Relaxed crystal structures

K4P3 (Cmcm), relaxed in r2SCAN:
{"group": "Cmcm", "cell": {"a": 4.978, "b": 11.335, "c": 14.893}, "sites": [["K", "4a", 0, 0, 0], ["K", "4c", 0, 0.017, 0.25], ["K", "8f", 0, 0.3051, 0.1111], ["P", "4c", 0, 0.7119, 0.25], ["P", "8f", 0, 0.3872, 0.6245]]}

Zr3NiB3 (Cmcm), relaxed in r2SCAN:
{"group": "Cmcm", "cell": {"a": 3.439, "b": 9.172, "c": 11.42}, "sites": [["Zr", "4c", 0, -0.0026, 0.25], ["Zr", "8f", 0, 0.2925, 0.1039], ["Ni", "4a", 0, 0, 0], ["B", "4c", 0, 0.6923, 0.25], ["B", "8f", 0, 0.41, 0.6078]]}
